Relaxed point defects in TiO2 (P42/mnm)

Each is one defect in a periodic cell, named by the atoms that it adds and removes. Nearby atoms may have rearranged, and its site needn't be the most stable one. Unless it was free, the lattice is the bulk crystal's, which may come from another functional.

Co in place of one Ti atom (CoO52Ti25, charge -1), loosely relaxed in r2SCAN:
78
Lattice="9.1934 0 -2.9537 0 4.5967 -8.861 4.5967 9.1934 0" pbc="T T T"
O 8.3 5.491 -10.366
Ti 11.535 11.521 -10.359
Ti 6.933 6.858 -10.349
O 10.098 8.301 -10.342
O 8.302 10.102 -10.342
O 10.097 12.894 -10.339
Co 0.001 4.597 -8.86
Ti 4.602 4.593 -8.857
Ti 9.199 4.59 -8.936
O 1.365 5.963 -8.859
O 6.004 5.989 -8.863
O 10.587 5.993 -8.858
O 3.18 7.772 -8.861
O 7.803 7.793 -8.865
Ti 4.599 9.171 -8.851
Ti 9.198 9.219 -8.87
O 5.997 10.579 -8.862
O 10.602 10.603 -8.865
O 7.798 12.384 -8.86
O 12.401 12.395 -8.857
O 0.895 3.698 -7.414
O 5.5 3.697 -7.382
O 3.699 5.492 -7.383
O 8.297 5.498 -7.392
Ti 2.263 6.861 -7.403
Ti 6.913 6.892 -7.392
O 5.493 8.285 -7.382
O 10.1 8.298 -7.385
O 3.698 10.087 -7.381
O 8.296 10.093 -7.386
O 12.887 10.089 -7.375
Ti 6.861 11.513 -7.386
Ti 11.503 11.474 -7.386
O 3.194 3.198 -5.912
O 7.806 3.195 -5.906
Ti 4.609 4.594 -5.898
Ti 9.206 4.613 -5.935
O 5.999 5.996 -5.906
O 10.6 6.005 -5.902
O 3.194 7.785 -5.912
O 7.795 7.795 -5.908
Ti 4.582 9.18 -5.879
Ti 9.192 9.198 -5.915
O 5.988 10.594 -5.908
O 10.601 10.592 -5.903
Ti 2.294 2.312 -4.432
Ti 6.937 2.276 -4.428
O 0.905 3.702 -4.44
O 5.498 3.696 -4.427
O 10.096 3.704 -4.432
O 3.694 5.492 -4.428
O 8.301 5.505 -4.431
Ti 2.304 6.895 -4.43
Ti 6.883 6.902 -4.425
Ti 11.528 6.922 -4.415
O 5.497 8.293 -4.421
O 10.095 8.298 -4.431
O 8.293 10.094 -4.432
O 12.899 10.091 -4.401
O 1.392 1.396 -2.957
O 5.996 1.406 -2.953
O 7.798 3.211 -2.952
Ti 9.197 4.613 -2.962
O 10.615 6.019 -2.953
O 3.208 7.798 -2.957
O 7.789 7.8 -2.95
O 12.429 7.827 -2.954
Ti 9.19 9.193 -2.955
O 3.191 3.187 -2.949
Ti 4.6 4.57 -2.942
O 5.991 5.997 -2.948
Ti 4.606 9.193 -2.872
O 3.697 0.896 -1.476
Ti 2.262 2.272 -1.458
O 5.492 3.689 -1.471
O 3.697 5.49 -1.472
Ti 6.864 6.919 -1.464
O 5.494 8.298 -1.447

Co in place of one Ti atom (CoO52Ti25, charge +1, atomic moments summing to 3.8 μB), loosely relaxed in r2SCAN:
78
Lattice="9.1934 0 -2.9537 0 4.5967 -8.861 4.5967 9.1934 0" pbc="T T T"
O 8.337 5.458 -10.464
Ti 6.857 6.941 -10.352
Ti 11.496 11.506 -10.353
O 10.104 8.302 -10.335
O 8.291 10.087 -10.33
O 10.08 12.878 -10.34
Co 0.001 4.597 -8.86
Ti 4.608 4.588 -8.865
O 1.448 6.042 -8.861
O 6.029 5.974 -8.881
O 10.587 5.983 -8.88
O 3.217 7.809 -8.863
O 7.818 7.765 -8.879
Ti 4.572 9.198 -8.852
Ti 9.236 9.188 -8.857
O 5.991 10.595 -8.859
O 7.799 12.396 -8.859
O 12.404 12.398 -8.879
Ti 9.191 4.588 -8.835
O 10.597 10.584 -8.836
O 5.464 12.924 -7.501
O 5.508 3.691 -7.376
O 3.722 5.507 -7.387
O 8.294 5.484 -7.405
Ti 2.3 6.882 -7.401
Ti 6.902 6.905 -7.397
O 5.507 8.293 -7.384
O 10.094 8.286 -7.378
O 3.694 10.082 -7.373
O 8.295 10.087 -7.384
O 12.904 10.094 -7.361
Ti 6.925 11.448 -7.392
Ti 11.489 11.481 -7.373
O 3.173 3.219 -5.925
O 7.816 3.172 -5.889
Ti 4.607 4.619 -5.921
Ti 9.208 4.614 -5.895
O 6 6.001 -5.905
O 10.588 5.991 -5.925
O 3.206 7.799 -5.889
O 7.794 7.788 -5.909
Ti 4.586 9.177 -5.919
Ti 9.191 9.17 -5.892
O 5.978 10.618 -5.925
O 10.622 10.571 -5.889
O 0.891 3.695 -4.452
Ti 2.309 2.307 -4.442
Ti 6.871 2.34 -4.422
O 5.5 3.702 -4.43
O 10.1 3.708 -4.44
O 3.7 5.504 -4.436
O 8.288 5.496 -4.43
Ti 2.302 6.894 -4.43
Ti 6.893 6.884 -4.418
Ti 11.495 6.906 -4.414
O 5.5 8.306 -4.409
O 10.073 8.283 -4.426
O 8.287 10.099 -4.438
O 8.331 0.866 -4.313
O 5.995 1.394 -2.955
O 3.197 3.206 -2.978
O 7.803 3.194 -2.954
Ti 4.559 4.602 -2.957
Ti 9.224 4.59 -2.96
O 10.578 5.981 -2.951
O 12.345 7.747 -2.953
Ti 4.608 9.198 -2.976
O 1.391 1.391 -2.935
O 5.976 6.025 -2.935
O 3.208 7.807 -2.935
O 7.765 7.815 -2.933
Ti 9.186 9.2 -2.948
O 3.714 0.911 -1.474
Ti 2.299 2.283 -1.461
O 5.503 3.704 -1.484
O 3.691 5.488 -1.479
Ti 6.938 6.846 -1.462
O 5.457 8.332 -1.351

Co in place of one Ti atom (CoO52Ti25, charge -3, atomic moments summing to 2 μB), loosely relaxed in r2SCAN:
78
Lattice="9.1934 0 -2.9537 0 4.5967 -8.861 4.5967 9.1934 0" pbc="T T T"
Ti 11.53 11.503 -10.371
O 8.239 5.548 -10.268
Ti 6.928 6.859 -10.343
O 10.094 8.288 -10.337
O 8.309 10.083 -10.348
O 10.101 12.899 -10.332
Ti 9.199 4.587 -8.984
Ti 4.607 4.597 -8.856
O 1.423 6.021 -8.86
O 10.593 5.992 -8.855
O 3.207 7.806 -8.857
Ti 9.2 9.213 -8.881
O 6.012 10.583 -8.858
O 10.584 10.592 -8.856
O 7.808 12.376 -8.859
O 12.392 12.395 -8.863
O 5.964 6.011 -8.841
O 7.782 7.821 -8.844
Ti 4.615 9.17 -8.834
O 5.496 3.706 -7.39
O 3.69 5.487 -7.378
O 8.289 5.508 -7.385
Ti 2.266 6.868 -7.408
Ti 6.929 6.887 -7.393
O 5.495 8.296 -7.374
O 10.101 8.288 -7.383
O 3.703 10.095 -7.373
O 8.303 10.08 -7.38
O 12.884 10.103 -7.386
Ti 6.867 11.506 -7.371
Ti 11.511 11.477 -7.393
O 0.958 3.643 -7.323
Ti 9.21 4.615 -5.963
O 3.227 3.184 -5.886
O 7.782 3.223 -5.932
Ti 4.601 4.585 -5.892
O 5.997 5.998 -5.908
O 10.589 5.991 -5.919
O 3.206 7.799 -5.895
O 7.798 7.791 -5.906
Ti 4.585 9.176 -5.851
Ti 9.196 9.205 -5.923
O 6.012 10.566 -5.883
O 10.568 10.606 -5.928
O 12.837 10.146 -4.491
Ti 2.284 2.313 -4.422
Ti 6.929 2.283 -4.443
O 0.91 3.687 -4.428
O 5.491 3.71 -4.434
O 10.092 3.694 -4.441
O 3.694 5.502 -4.431
O 8.3 5.494 -4.441
Ti 2.302 6.894 -4.43
Ti 6.866 6.903 -4.422
Ti 11.529 6.921 -4.406
O 5.506 8.282 -4.429
O 10.105 8.303 -4.436
O 8.298 10.084 -4.424
O 1.402 1.395 -2.951
O 5.987 1.413 -2.955
O 3.21 3.197 -2.959
O 7.783 3.206 -2.955
Ti 9.179 4.618 -2.98
O 6.012 5.968 -2.97
O 10.588 5.984 -2.957
O 3.202 7.798 -2.959
O 7.831 7.778 -2.972
O 12.371 7.768 -2.954
Ti 9.186 9.192 -2.957
Ti 4.596 4.576 -2.931
Ti 4.597 9.201 -2.829
O 3.694 0.891 -1.482
O 5.485 3.706 -1.466
O 3.701 5.502 -1.477
Ti 6.866 6.928 -1.471
O 5.555 8.241 -1.545
Ti 2.265 2.287 -1.443
Co 0.002 -0.001 0

Co in place of one Ti atom (CoO52Ti25, charge -2, atomic moments summing to 3 μB), loosely relaxed in r2SCAN:
78
Lattice="9.1934 0 -2.9537 0 4.5967 -8.861 4.5967 9.1934 0" pbc="T T T"
Ti 11.524 11.504 -10.363
O 8.256 5.535 -10.256
Ti 6.931 6.858 -10.34
O 10.092 8.287 -10.336
O 8.303 10.085 -10.345
O 10.097 12.897 -10.331
Co 0.002 4.596 -8.86
Ti 4.601 4.599 -8.855
Ti 9.196 4.589 -8.937
O 1.426 6.017 -8.861
O 10.594 5.995 -8.856
O 3.207 7.804 -8.859
Ti 9.196 9.216 -8.873
O 6.003 10.593 -8.86
O 10.583 10.594 -8.861
O 7.797 12.385 -8.861
O 12.391 12.396 -8.863
O 5.971 6.01 -8.845
O 7.782 7.816 -8.848
Ti 4.607 9.173 -8.842
O 5.494 3.705 -7.389
O 3.69 5.49 -7.378
O 8.291 5.506 -7.375
Ti 2.273 6.877 -7.401
Ti 6.915 6.894 -7.391
O 5.496 8.298 -7.38
O 10.099 8.29 -7.384
O 3.702 10.1 -7.378
O 8.299 10.085 -7.382
O 12.886 10.102 -7.395
Ti 6.865 11.512 -7.375
Ti 11.499 11.479 -7.393
O 0.942 3.655 -7.302
O 3.222 3.182 -5.89
O 7.781 3.217 -5.926
Ti 4.605 4.592 -5.893
Ti 9.203 4.609 -5.949
O 5.997 5.996 -5.907
O 10.592 5.994 -5.911
O 3.203 7.796 -5.903
O 7.798 7.794 -5.907
Ti 4.589 9.182 -5.865
Ti 9.193 9.198 -5.92
O 6.014 10.572 -5.887
O 10.572 10.608 -5.924
O 12.853 10.134 -4.512
Ti 2.298 2.31 -4.423
Ti 6.931 2.276 -4.439
O 0.909 3.689 -4.42
O 5.496 3.705 -4.432
O 10.092 3.69 -4.435
O 3.696 5.5 -4.43
O 8.298 5.492 -4.434
Ti 2.303 6.894 -4.43
Ti 6.88 6.898 -4.424
Ti 11.521 6.91 -4.414
O 5.503 8.285 -4.438
O 10.104 8.3 -4.436
O 8.3 10.086 -4.425
O 1.403 1.394 -2.952
O 5.998 1.404 -2.953
O 3.211 3.196 -2.953
O 7.791 3.197 -2.954
Ti 9.188 4.613 -2.971
O 6.012 5.973 -2.966
O 10.588 5.986 -2.955
O 3.201 7.795 -2.958
O 7.824 7.779 -2.968
O 12.368 7.773 -2.953
Ti 9.192 9.189 -2.958
Ti 4.601 4.573 -2.94
Ti 4.602 9.197 -2.875
O 5.539 8.254 -1.557
O 3.698 0.893 -1.483
Ti 2.271 2.287 -1.452
O 5.491 3.705 -1.468
O 3.702 5.503 -1.478
Ti 6.864 6.925 -1.474

Co in place of one Ti atom (CoO128Ti63, atomic moments summing to 1 μB), loosely relaxed in r2SCAN:
192
Lattice="-9.1934 -9.1934 0 9.1934 -9.1934 0 0 -9.1934 11.8147" pbc="T T T"
O -1.4 -15.185 -0.001
Ti 0.002 -13.789 0
O -3.196 -12.391 -0.001
O 1.399 -12.393 -0.001
O -5.99 -10.594 0
O -1.398 -10.592 0
O 3.197 -10.594 0
Ti -4.595 -9.192 0
Ti 0 -9.194 0
Ti 4.594 -9.197 -0.001
O -7.854 -7.855 0
O -3.198 -7.795 0
O 1.397 -7.797 -0.001
O 5.99 -7.796 -0.001
O -6.021 -6.023 0
O -1.4 -5.996 0
O 3.195 -5.999 0
Ti -4.597 -4.598 0
Ti -0.003 -4.601 0
Ti 4.597 -4.599 0
O -3.173 -3.173 -0.001
O 1.4 -3.204 0
O -1.34 -1.34 0
Co 0 -0.001 0
O -0.883 -17.505 1.426
O -8.309 -10.078 1.428
Ti -2.283 -16.108 1.463
Ti 2.276 -16.111 1.481
O -3.695 -14.693 1.475
O 0.897 -14.696 1.474
O -5.499 -12.889 1.475
O -0.898 -12.891 1.477
O 3.698 -12.893 1.471
Ti -6.91 -11.479 1.464
Ti -2.299 -11.492 1.476
Ti 2.296 -11.491 1.478
Ti 6.914 -11.475 1.479
O -3.697 -10.093 1.477
O 0.899 -10.094 1.479
O 5.502 -10.092 1.473
O -5.502 -8.297 1.474
O -0.9 -8.295 1.479
O 3.696 -8.297 1.477
Ti -2.297 -6.899 1.478
Ti 2.298 -6.897 1.475
O -3.699 -5.496 1.471
O 0.898 -5.498 1.478
O -0.898 -3.692 1.473
Ti 0.001 -18.393 2.909
O -3.185 -17 2.945
O -1.388 -15.204 2.946
O 3.193 -15.196 2.943
Ti -4.596 -13.792 2.942
O -7.806 -12.379 2.946
O 5.999 -12.387 2.941
O -6.009 -10.582 2.947
O 1.396 -16.992 2.959
Ti 0.001 -13.794 2.953
Ti 4.595 -13.792 2.954
O -3.197 -12.391 2.952
O 1.4 -12.394 2.953
O -1.398 -10.592 2.954
O 3.2 -10.594 2.953
O 7.798 -10.59 2.958
Ti -4.6 -9.194 2.953
Ti 0 -9.194 2.963
Ti 4.599 -9.196 2.952
O -3.201 -7.794 2.953
O 1.398 -7.797 2.954
O -1.401 -5.994 2.953
O 3.196 -5.998 2.952
Ti -0.002 -4.596 2.952
O 0.899 -19.286 4.417
O -0.898 -17.49 4.416
O 3.697 -17.486 4.431
Ti -2.292 -16.095 4.425
Ti 2.303 -16.084 4.431
O -3.694 -14.693 4.426
O 0.903 -14.689 4.431
O 5.496 -14.69 4.43
O -5.499 -12.889 4.426
O -0.902 -12.895 4.428
O 3.697 -12.892 4.43
O 8.29 -12.893 4.431
Ti -6.899 -11.489 4.426
Ti -2.298 -11.492 4.428
Ti 2.296 -11.491 4.432
Ti 6.888 -11.499 4.43
O -3.7 -10.096 4.428
O 0.9 -10.094 4.437
O 5.495 -10.097 4.431
O -0.901 -8.294 4.436
O 3.7 -8.293 4.428
Ti -2.297 -6.897 4.432
Ti 2.297 -6.898 4.427
O 0.901 -5.495 4.427
O -1.401 -19.788 5.904
Ti -0.001 -18.388 5.889
O -3.197 -16.991 5.905
O 1.399 -16.988 5.905
O -5.996 -15.189 5.905
O -1.397 -15.191 5.906
O 3.198 -15.189 5.91
Ti -4.596 -13.791 5.9
Ti 0 -13.791 5.907
Ti 4.596 -13.792 5.914
O -7.797 -12.392 5.905
O -3.199 -12.393 5.904
O 1.396 -12.391 5.909
O 5.995 -12.393 5.909
O -5.996 -10.592 5.906
O -1.4 -10.594 5.909
O 3.197 -10.592 5.909
Ti -4.597 -9.194 5.907
Ti -0.001 -9.194 5.925
Ti 4.596 -9.194 5.907
O -3.198 -7.797 5.908
O 1.4 -7.794 5.91
O -1.397 -5.997 5.909
Ti 0 -4.598 5.907
O -0.902 -22.088 7.387
Ti -2.297 -20.685 7.386
Ti 2.296 -20.685 7.382
O -3.701 -19.289 7.386
O 0.9 -19.288 7.377
O -5.496 -17.485 7.384
O -0.901 -17.488 7.377
O 3.7 -17.486 7.386
Ti -6.89 -16.084 7.384
Ti -2.297 -16.092 7.381
Ti 2.297 -16.091 7.385
Ti 6.9 -16.095 7.388
O -8.29 -14.69 7.383
O -3.698 -14.69 7.384
O 0.901 -14.688 7.386
O 5.498 -14.693 7.388
O -5.496 -12.893 7.384
O -0.903 -12.893 7.383
O 3.694 -12.889 7.388
Ti -2.303 -11.497 7.383
Ti 2.293 -11.487 7.389
O -3.698 -10.097 7.383
O 0.898 -10.092 7.398
O -0.9 -8.297 7.396
Ti 0.001 -22.986 8.861
O -3.197 -21.584 8.861
O 1.4 -21.588 8.861
O -1.398 -19.785 8.86
O 3.2 -19.788 8.861
Ti -4.6 -18.387 8.862
Ti 0 -18.388 8.852
Ti 4.6 -18.388 8.861
O -7.799 -16.993 8.856
O -3.201 -16.988 8.861
O 1.398 -16.99 8.86
O 6.008 -17 8.867
O -6 -15.195 8.873
O -1.4 -15.188 8.861
O 3.196 -15.191 8.861
O 7.806 -15.203 8.868
Ti -4.596 -13.79 8.86
Ti -0.001 -13.789 8.861
Ti 4.596 -13.791 8.871
O -3.193 -12.387 8.872
O 1.387 -12.379 8.869
O -1.396 -10.591 8.855
O 3.184 -10.582 8.869
Ti 0.001 -9.193 8.907
O 0.898 -23.89 10.341
O -0.898 -22.084 10.336
O 3.698 -22.087 10.343
Ti -2.299 -20.686 10.338
Ti 2.297 -20.684 10.336
O -3.697 -19.286 10.337
O 0.899 -19.288 10.335
O 5.502 -19.285 10.34
O -5.503 -17.49 10.341
O -0.9 -17.488 10.335
O 3.696 -17.49 10.336
Ti -6.914 -16.107 10.333
Ti -2.297 -16.092 10.336
Ti 2.298 -16.09 10.338
O -3.698 -14.689 10.343
O 0.898 -14.691 10.337
O 5.499 -14.693 10.339
O -0.898 -12.886 10.34
O 3.694 -12.89 10.339
Ti -2.277 -11.472 10.332
O 8.309 -17.505 10.387
Ti 6.911 -16.104 10.35
Ti 2.285 -11.479 10.351
O 0.882 -10.078 10.388

One interstitial He atom (HeO32Ti16), relaxed in r2SCAN with the lattice free:
49
Lattice="-4.5758 -4.6625 -5.9037 -4.5744 4.6611 -5.9037 -0.0027 -18.6473 -11.8075" pbc="T T T"
O -7.794 -17.194 -20.677
Ti -6.941 -16.327 -19.221
Ti -4.591 -18.605 -17.716
O -5.983 -15.41 -17.716
Ti -4.692 -14.053 -17.716
O -7.762 -12.551 -17.716
O -3.669 -14.885 -16.256
O -3.669 -19.476 -16.219
O -5.518 -17.742 -16.245
O -5.5 -13.104 -16.231
Ti -6.803 -11.634 -16.213
Ti -4.571 -14.079 -14.788
O -5.951 -10.767 -14.755
O -7.793 -7.871 -14.755
Ti -4.599 -18.543 -14.74
O -3.209 -17.197 -14.747
Ti -2.23 -16.295 -13.317
O -3.652 -14.88 -13.284
O -5.501 -13.145 -13.31
O -3.67 -10.194 -13.298
O -5.499 -8.413 -13.273
Ti -6.955 -6.929 -13.268
O -1.367 -15.422 -11.812
O -3.228 -12.537 -11.812
Ti -4.477 -9.246 -11.812
O -5.948 -6.093 -11.812
Ti -4.578 -4.694 -11.812
O -7.794 -3.22 -11.812
O -5.5 -8.414 -10.352
Ti -6.787 -2.384 -10.359
Ti -2.366 -11.665 -10.31
O -3.669 -10.194 -10.328
O -3.651 -5.556 -10.341
O -5.5 -3.822 -10.315
O -1.385 -10.763 -8.877
Ti -4.598 -9.22 -8.885
O -3.208 -7.873 -8.877
O -5.949 -1.443 -8.869
Ti -4.57 -4.755 -8.836
Ti -2.213 -7.046 -7.364
O -3.669 -5.562 -7.37
O -5.498 -3.78 -7.394
O -3.666 -0.829 -7.406
O -5.515 0.905 -7.381
O -1.249 -6.304 -5.908
He -2.296 -4.656 -5.913
O -3.342 -3.008 -5.908
Ti -2.379 -2.267 -4.455
O -1.384 -1.439 -2.94

One interstitial Co atom (CoO48Ti24, net moment 2 μB), relaxed in r2SCAN with the lattice free:
73
Lattice="9.2038 0.0163 0 -4.5936 4.6383 8.8569 -18.4076 -0.0326 17.7139" pbc="T T T"
O 8.13 0.73 1.472
O 1.353 1.484 2.892
O 5.947 1.433 2.997
O -0.902 0.874 4.416
O 3.671 0.861 4.422
Ti 2.234 2.296 4.415
Ti -4.572 0.039 5.889
O -3.199 1.414 5.895
O 1.391 1.421 5.895
O -5.512 0.874 7.368
O -0.906 0.886 7.373
Ti -2.281 2.32 7.351
Ti 2.303 2.301 7.351
O -3.67 3.732 7.368
O 0.928 3.736 7.373
Ti -4.581 0.037 8.845
Ti 0.031 0.051 8.822
O -3.222 1.454 8.835
O -5.961 3.152 8.835
Ti -4.601 4.568 8.845
Ti -0.01 4.571 8.822
O 1.393 1.424 8.857
O -1.372 3.197 8.857
O -5.522 0.852 10.329
O -0.922 0.885 10.329
Ti -6.885 2.327 10.329
Ti -2.297 2.278 10.329
O 0.943 3.737 10.329
O -3.66 3.754 10.329
Ti -9.172 0.035 11.835
Ti -4.581 0.037 11.812
O -7.81 1.408 11.8
O -3.222 1.454 11.822
O -5.961 3.152 11.822
O -1.372 3.197 11.8
Ti -4.601 4.568 11.812
Ti -0.01 4.571 11.835
O -10.11 0.87 13.285
O -5.512 0.874 13.289
Ti -11.485 2.304 13.307
Ti -6.901 2.285 13.307
O -8.276 3.719 13.285
O -3.67 3.732 13.289
Ti -13.775 0.022 14.769
O -12.403 1.397 14.763
O -7.813 1.405 14.763
O -10.573 3.184 14.763
O -5.983 3.192 14.763
Ti -4.611 4.567 14.769
O -14.737 0.829 16.235
O -10.106 0.858 16.241
Ti -11.416 2.309 16.242
Ti -6.97 2.28 16.242
O -12.853 3.744 16.235
O -8.28 3.731 16.241
O -12.46 1.4 17.66
O -15.129 3.173 17.66
O -7.851 1.468 17.765
O -10.535 3.121 17.765
O -14.676 0.86 19.186
Ti -11.765 2.214 19.186
Co -9.193 2.295 19.186
Ti -15.825 2.359 19.186
O -12.914 3.713 19.186
O -8.108 3.892 19.186
O -10.535 3.121 20.606
O -15.129 3.173 20.711
Ti -20.619 2.293 22.129
O -17.484 3.715 22.13
O -12.853 3.744 22.136
O -19.777 3.168 23.609
O -15.187 3.175 23.608
Ti -13.814 4.55 23.603

One interstitial Fe atom (FeO48Ti24, net moment 2.5 μB), relaxed in r2SCAN with the lattice free:
73
Lattice="9.1958 0.0224 0 -4.5867 4.6501 8.8596 -18.3917 -0.0448 17.7193" pbc="T T T"
O 8.125 0.728 1.472
O 1.339 1.506 2.881
O 5.937 1.448 3.003
O -0.907 0.873 4.417
O 3.658 0.872 4.422
Ti 2.219 2.315 4.413
Ti -4.57 0.049 5.886
O -3.197 1.429 5.891
O 1.378 1.439 5.893
Ti -2.273 2.335 7.344
Ti 2.29 2.317 7.344
O -5.517 0.883 7.359
O -0.911 0.892 7.376
O -3.662 3.747 7.359
O 0.927 3.761 7.376
Ti -4.567 0.083 8.838
Ti 0.026 0.055 8.826
O -3.221 1.479 8.835
O -5.958 3.151 8.835
Ti -4.612 4.547 8.838
Ti -0.01 4.597 8.826
O 1.383 1.439 8.859
O -1.366 3.214 8.859
O -5.525 0.863 10.332
O -0.925 0.893 10.332
Ti -6.896 2.322 10.332
Ti -2.283 2.307 10.332
O -3.654 3.767 10.332
O 0.942 3.76 10.332
Ti -9.17 0.033 11.838
Ti -4.567 0.083 11.826
O -7.813 1.416 11.805
O -3.221 1.479 11.829
O -5.958 3.151 11.829
O -1.366 3.214 11.805
Ti -4.612 4.547 11.826
Ti -0.01 4.597 11.838
O -10.107 0.869 13.288
O -5.517 0.883 13.305
Ti -11.469 2.313 13.32
Ti -6.906 2.295 13.32
O -8.268 3.738 13.288
O -3.662 3.747 13.305
Ti -13.766 0.026 14.778
O -12.392 1.407 14.773
O -7.818 1.417 14.771
O -10.557 3.191 14.771
O -5.983 3.201 14.773
Ti -4.609 4.581 14.778
O -14.734 0.827 16.242
O -10.103 0.851 16.247
O -12.837 3.758 16.242
O -8.272 3.757 16.247
Ti -11.398 2.315 16.251
Ti -6.977 2.293 16.251
O -12.454 1.403 17.661
O -15.116 3.182 17.661
O -7.857 1.483 17.783
O -10.518 3.124 17.783
O -14.664 0.863 19.191
Ti -11.769 2.214 19.191
Fe -9.187 2.304 19.191
Ti -15.801 2.372 19.191
O -12.907 3.723 19.191
O -8.108 3.924 19.191
O -10.518 3.124 20.6
O -15.116 3.182 20.722
Ti -20.594 2.292 22.132
O -17.468 3.735 22.136
O -12.837 3.758 22.141
O -19.753 3.168 23.612
O -15.178 3.178 23.61
Ti -13.805 4.559 23.605

One interstitial Ni atom (NiO48Ti24, net moment 3.1 μB), relaxed in r2SCAN with the lattice free:
73
Lattice="9.1987 0.0182 0 -4.5902 4.6607 8.85 -18.3973 -0.0363 17.7001" pbc="T T T"
O 8.163 0.757 1.471
O 5.941 1.452 2.995
O -0.904 0.87 4.409
O 3.652 0.869 4.411
Ti -4.586 0.06 5.877
O -3.203 1.439 5.884
O 1.373 1.444 5.882
Ti -2.268 2.336 7.316
Ti 2.283 2.324 7.316
O -5.533 0.879 7.364
O -0.914 0.89 7.361
O -3.651 3.763 7.364
O 0.929 3.771 7.361
Ti -4.552 0.125 8.831
Ti 0.017 0.059 8.805
O 1.375 1.446 8.85
O -3.223 1.473 8.828
O -5.961 3.17 8.828
O -1.36 3.215 8.85
Ti -4.633 4.518 8.831
Ti -0.003 4.602 8.805
O -5.528 0.879 10.321
O -0.929 0.892 10.321
Ti -6.935 2.315 10.321
Ti -2.249 2.328 10.321
O -3.656 3.764 10.321
O 0.944 3.769 10.321
Ti -9.181 0.041 11.836
Ti -4.552 0.125 11.811
O -7.824 1.428 11.791
O -3.223 1.473 11.813
O -5.961 3.17 11.813
O -1.36 3.215 11.791
Ti -4.632 4.518 11.811
Ti -0.003 4.602 11.836
O -10.113 0.872 13.28
O -5.533 0.88 13.277
Ti -11.467 2.318 13.326
Ti -6.916 2.306 13.326
O -8.27 3.753 13.28
O -3.651 3.763 13.277
Ti -13.785 0.042 14.764
O -12.401 1.421 14.757
O -7.825 1.426 14.759
O -10.557 3.199 14.759
O -5.981 3.203 14.757
Ti -4.598 4.582 14.764
O -14.745 0.833 16.231
O -10.103 0.852 16.232
Ti -11.38 2.307 16.25
Ti -7.003 2.317 16.25
O -12.836 3.774 16.231
O -8.28 3.772 16.232
O -12.456 1.415 17.647
O -15.125 3.191 17.647
O -7.877 1.512 17.79
O -10.506 3.112 17.79
O -14.667 0.87 19.171
Ti -11.796 2.255 19.171
Ni -9.191 2.312 19.171
Ti -15.786 2.351 19.171
O -12.915 3.736 19.171
O -8.149 3.904 19.171
O -17.075 1.494 20.552
O -10.506 3.112 20.552
O -15.125 3.191 20.695
Ti -20.578 2.289 22.092
Ti -16.202 2.299 22.092
O -17.478 3.754 22.109
O -12.836 3.774 22.111
O -19.756 3.18 23.582
O -15.18 3.185 23.584
Ti -13.797 4.564 23.578

One interstitial Al atom (AlO48Ti24, net moment 2.9 μB), relaxed in r2SCAN with the lattice free:
73
Lattice="9.1961 0.0142 0 -4.5909 4.6762 8.8443 -18.3923 -0.0284 17.6886" pbc="T T T"
O 5.941 1.443 2.991
O -0.904 0.854 4.411
O 3.629 0.869 4.391
Ti -2.163 2.303 4.391
Ti -4.606 0.07 5.858
O 1.362 1.449 5.87
O -3.206 1.454 5.866
O -0.912 0.89 7.348
Ti -2.254 2.334 7.299
Ti 2.267 2.341 7.299
O 0.925 3.785 7.348
O -5.555 0.88 7.365
O -3.628 3.78 7.365
Ti 0.019 0.07 8.796
Ti -4.56 0.165 8.806
O -3.221 1.464 8.825
O 1.365 1.46 8.845
O -5.963 3.196 8.825
O -1.353 3.214 8.845
Ti -4.624 4.495 8.806
Ti -0.007 4.604 8.796
O -5.53 0.896 10.314
O -0.934 0.889 10.314
Ti -6.949 2.325 10.314
Ti -2.235 2.335 10.314
O -3.654 3.764 10.314
O 0.947 3.786 10.314
Ti -9.177 0.056 11.832
Ti -4.56 0.165 11.822
O -7.831 1.446 11.783
O -3.221 1.464 11.803
O -5.963 3.196 11.803
O -1.353 3.214 11.783
Ti -4.624 4.495 11.822
Ti -0.007 4.604 11.832
O -10.109 0.875 13.28
O -5.555 0.88 13.263
Ti -11.45 2.319 13.329
Ti -6.93 2.326 13.329
O -8.271 3.77 13.28
O -3.628 3.78 13.263
Ti -13.802 0.056 14.77
O -12.402 1.44 14.762
O -7.834 1.434 14.758
O -10.545 3.212 14.758
O -5.978 3.206 14.762
Ti -4.577 4.59 14.77
O -14.763 0.84 16.237
O -10.1 0.84 16.217
Ti -11.36 2.289 16.237
Ti -7.02 2.357 16.237
O -12.813 3.791 16.237
O -8.28 3.806 16.217
O -12.452 1.415 17.637
O -15.124 3.217 17.637
O -7.952 1.592 17.842
O -10.428 3.054 17.842
O -10.142 0.811 19.158
O -14.671 0.87 19.158
Ti -11.837 2.272 19.158
Al -9.19 2.323 19.158
Ti -15.738 2.36 19.158
O -12.905 3.761 19.158
O -8.237 3.835 19.158
O -17.148 1.578 20.475
O -10.428 3.054 20.475
O -15.124 3.217 20.68
Ti -16.216 2.343 22.079
O -17.476 3.792 22.099
O -12.813 3.791 22.08
Ti -13.774 4.576 23.547
O -19.741 3.197 23.559
O -15.174 3.192 23.554
